Relaxed structures: Ti5Al2C2N

One point defect at a time was put into Ti5Al2C2N: N vacancy; Al vacancy; O interstitial. The perfect cell has 40 atoms. Its lattice was held, and the atoms relaxed.

Ti5Al2C2N (R-3m), relaxed in r2SCAN+D3(BJ)-ATM:
{"group": "R-3m", "cell": {"a": 3.03, "c": 48.041}, "sites": [["Al", "6c", 0, 0, 0.0968], ["C", "6c", 0, 0, 0.3602], ["N", "3b", 0, 0, 0.5], ["Ti", "3a", 0, 0, 0], ["Ti", "6c", 0, 0, 0.1902], ["Ti", "6c", 0, 0, 0.2838]]}

A neutral N vacancy in Ti5Al2C2N (R-3m), 40-atom cell, relaxed in r2SCAN:
{"group": "R-3m", "cell": {"a": 6.08, "c": 48.196}, "sites": [["Al", "6c", 0, 0, 0.0965], ["Al", "18h", 0.0018, 0.5009, 0.9032], ["C", "6c", 0, 0, 0.3602], ["C", "18h", 0.0003, 0.5001, 0.6398], ["N", "9d", 0, 0.5, 0.5], ["Ti", "3a", 0, 0, 0], ["Ti", "6c", 0, 0, 0.1897], ["Ti", "6c", 0, 0, 0.2841], ["Ti", "9e", 0, 0.5, 0], ["Ti", "18h", 0.0001, 0.5, 0.2839], ["Ti", "18h", 0.0121, 0.5061, 0.8095]]}

A neutral N vacancy in Ti5Al2C2N (R-3m), 40-atom cell, relaxed in PBEsol:
{"group": "R-3m", "cell": {"a": 6.052, "c": 47.826}, "sites": [["Al", "6c", 0, 0, 0.4035], ["Al", "18h", 0.0013, 0.5007, 0.4033], ["C", "6c", 0, 0, 0.1399], ["C", "18h", 0.0003, 0.5001, 0.1399], ["N", "9e", 0, 0.5, 0], ["Ti", "3b", 0, 0, 0.5], ["Ti", "6c", 0, 0, 0.2158], ["Ti", "6c", 0, 0, 0.3104], ["Ti", "9d", 0, 0.5, 0.5], ["Ti", "18h", 0.0002, 0.5001, 0.784], ["Ti", "18h", 0.0118, 0.5059, 0.3096]]}

A neutral N vacancy in Ti5Al2C2N (R-3m), 40-atom cell, relaxed in r2SCAN+D3(BJ)-ATM:
{"group": "R-3m", "cell": {"a": 6.06, "c": 48.041}, "sites": [["Al", "6c", 0, 0, 0.4035], ["Al", "18h", 0.0017, 0.5008, 0.4032], ["C", "6c", 0, 0, 0.1398], ["C", "18h", 0.0002, 0.5001, 0.1398], ["N", "9e", 0, 0.5, 0], ["Ti", "3b", 0, 0, 0.5], ["Ti", "6c", 0, 0, 0.216], ["Ti", "6c", 0, 0, 0.3103], ["Ti", "9d", 0, 0.5, 0.5], ["Ti", "18h", 0.0001, 0.5, 0.7838], ["Ti", "18h", 0.0116, 0.5058, 0.3094]]}

A neutral Al vacancy in Ti5Al2C2N (R-3m), 40-atom cell, relaxed in r2SCAN:
{"group": "R3m", "cell": {"a": 6.08, "c": 48.196}, "sites": [["Al", "3a", 0, 0, 0.5968], ["Al", "9b", 0.0001, 0.5, 0.4031], ["Al", "9b", 0.1668, 0.3336, 0.9302], ["C", "3a", 0, 0, 0.1395], ["C", "3a", 0, 0, 0.86], ["C", "9b", 0.0007, 0.5004, 0.1392], ["C", "9b", 0.1667, 0.3334, 0.1933], ["N", "3a", 0, 0, 0.001], ["N", "9b", 0.1671, 0.3341, 0.3337], ["Ti", "3a", 0, 0, 0.2159], ["Ti", "3a", 0, 0, 0.3101], ["Ti", "3a", 0, 0, 0.4997], ["Ti", "3a", 0, 0, 0.6906], ["Ti", "3a", 0, 0, 0.7836], ["Ti", "9b", 0.0001, 0.5001, 0.2159], ["Ti", "9b", 0.0003, 0.5002, 0.3102], ["Ti", "9b", 0.001, 0.5005, 0.4999], ["Ti", "9b", 0.0036, 0.5018, 0.7839], ["Ti", "9b", 0.1685, 0.3369, 0.0238]]}

A neutral Al vacancy in Ti5Al2C2N (R-3m), 40-atom cell, relaxed in PBEsol:
{"group": "R3m", "cell": {"a": 6.052, "c": 47.826}, "sites": [["Al", "3a", 0, 0, 0.5968], ["Al", "9b", 0.0022, 0.5011, 0.4032], ["Al", "9b", 0.1669, 0.3338, 0.9301], ["C", "3a", 0, 0, 0.1395], ["C", "3a", 0, 0, 0.8599], ["C", "9b", 0.0007, 0.5003, 0.1393], ["C", "9b", 0.1667, 0.3334, 0.1932], ["N", "3a", 0, 0, 0.001], ["N", "9b", 0.167, 0.3339, 0.3338], ["Ti", "3a", 0, 0, 0.2158], ["Ti", "3a", 0, 0, 0.3105], ["Ti", "3a", 0, 0, 0.4997], ["Ti", "3a", 0, 0, 0.6904], ["Ti", "3a", 0, 0, 0.7837], ["Ti", "9b", 0.0001, 0.5001, 0.2158], ["Ti", "9b", 0.0003, 0.5001, 0.3105], ["Ti", "9b", 0.0007, 0.5003, 0.4998], ["Ti", "9b", 0.0025, 0.5013, 0.7838], ["Ti", "9b", 0.1674, 0.3349, 0.0237]]}

A neutral Al vacancy in Ti5Al2C2N (R-3m), 40-atom cell, relaxed in r2SCAN+D3(BJ)-ATM:
{"group": "R3m", "cell": {"a": 6.06, "c": 48.041}, "sites": [["Al", "3a", 0, 0, 0.4032], ["Al", "9b", 0.0001, 0.5001, 0.5968], ["Al", "9b", 0.0002, 0.5001, 0.4032], ["C", "3a", 0, 0, 0.14], ["C", "3a", 0, 0, 0.8606], ["C", "9b", 0, 0.5, 0.1401], ["C", "9b", 0.167, 0.3341, 0.1942], ["N", "3a", 0, 0, 0.999], ["N", "9b", 0.0008, 0.5004, 0.9996], ["Ti", "3a", 0, 0, 0.2166], ["Ti", "3a", 0, 0, 0.3093], ["Ti", "3a", 0, 0, 0.5003], ["Ti", "3a", 0, 0, 0.6899], ["Ti", "3a", 0, 0, 0.784], ["Ti", "9b", 0.0038, 0.5019, 0.3093], ["Ti", "9b", 0.1667, 0.3334, 0.1174], ["Ti", "9b", 0.1668, 0.3335, 0.0232], ["Ti", "9b", 0.1671, 0.3342, 0.8335], ["Ti", "9b", 0.1683, 0.3366, 0.5496]]}

A neutral O interstitial in Ti5Al2C2N (R-3m), 40-atom cell, relaxed in r2SCAN:
{"group": "R3m", "cell": {"a": 6.08, "c": 48.196}, "sites": [["Al", "3a", 0, 0, 0.4113], ["Al", "3a", 0, 0, 0.605], ["Al", "9b", 0.0003, 0.5002, 0.4113], ["Al", "9b", 0.0237, 0.5118, 0.6048], ["C", "3a", 0, 0, 0.1479], ["C", "3a", 0, 0, 0.868], ["C", "9b", 0.0001, 0.5001, 0.1479], ["C", "9b", 0.0014, 0.5007, 0.8684], ["N", "3a", 0, 0, 0.0084], ["N", "9b", 0.002, 0.501, 0.0082], ["O", "3a", 0, 0, 0.272], ["Ti", "3a", 0, 0, 0.2253], ["Ti", "3a", 0, 0, 0.3162], ["Ti", "3a", 0, 0, 0.5082], ["Ti", "3a", 0, 0, 0.6982], ["Ti", "3a", 0, 0, 0.792], ["Ti", "9b", 0.0001, 0.5, 0.792], ["Ti", "9b", 0.1671, 0.3341, 0.6516], ["Ti", "9b", 0.1671, 0.3341, 0.8415], ["Ti", "9b", 0.1672, 0.3344, 0.0315], ["Ti", "9b", 0.1674, 0.3347, 0.5574]]}

A neutral O interstitial in Ti5Al2C2N (R-3m), 40-atom cell, relaxed in PBEsol:
{"group": "R3m", "cell": {"a": 6.052, "c": 47.826}, "sites": [["Al", "3a", 0, 0, 0.3992], ["Al", "3a", 0, 0, 0.5927], ["Al", "9b", 0.0004, 0.5002, 0.3992], ["Al", "9b", 0.0255, 0.5128, 0.5925], ["C", "3a", 0, 0, 0.1358], ["C", "3a", 0, 0, 0.8557], ["C", "9b", 0.0001, 0.5001, 0.1358], ["C", "9b", 0.0015, 0.5007, 0.8562], ["N", "3a", 0, 0, 0.9962], ["N", "9b", 0.0022, 0.5011, 0.9959], ["O", "3a", 0, 0, 0.2598], ["Ti", "3a", 0, 0, 0.2131], ["Ti", "3a", 0, 0, 0.3041], ["Ti", "3a", 0, 0, 0.496], ["Ti", "3a", 0, 0, 0.6858], ["Ti", "3a", 0, 0, 0.7799], ["Ti", "9b", 0, 0.5, 0.7799], ["Ti", "9b", 0.167, 0.334, 0.6396], ["Ti", "9b", 0.1671, 0.3342, 0.8293], ["Ti", "9b", 0.1672, 0.3344, 0.5451], ["Ti", "9b", 0.1673, 0.3346, 0.0191]]}

A neutral O interstitial in Ti5Al2C2N (R-3m), 40-atom cell, relaxed in r2SCAN+D3(BJ)-ATM:
{"group": "R3m", "cell": {"a": 6.06, "c": 48.041}, "sites": [["Al", "3a", 0, 0, 0.4072], ["Al", "3a", 0, 0, 0.6008], ["Al", "9b", 0.1668, 0.3336, 0.9342], ["Al", "9b", 0.1787, 0.3575, 0.7408], ["C", "3a", 0, 0, 0.1442], ["C", "3a", 0, 0, 0.8643], ["C", "9b", 0.1667, 0.3335, 0.1976], ["C", "9b", 0.1674, 0.3348, 0.4771], ["N", "3a", 0, 0, 0.0037], ["N", "9b", 0.1677, 0.3353, 0.3373], ["O", "3a", 0, 0, 0.7402], ["Ti", "3a", 0, 0, 0.2203], ["Ti", "3a", 0, 0, 0.3139], ["Ti", "3a", 0, 0, 0.504], ["Ti", "3a", 0, 0, 0.6961], ["Ti", "3a", 0, 0, 0.7868], ["Ti", "9b", 0.0008, 0.5004, 0.694], ["Ti", "9b", 0.0008, 0.5004, 0.504], ["Ti", "9b", 0.0011, 0.5005, 0.3139], ["Ti", "9b", 0.0014, 0.5007, 0.7881], ["Ti", "9b", 0.1667, 0.3334, 0.5536]]}
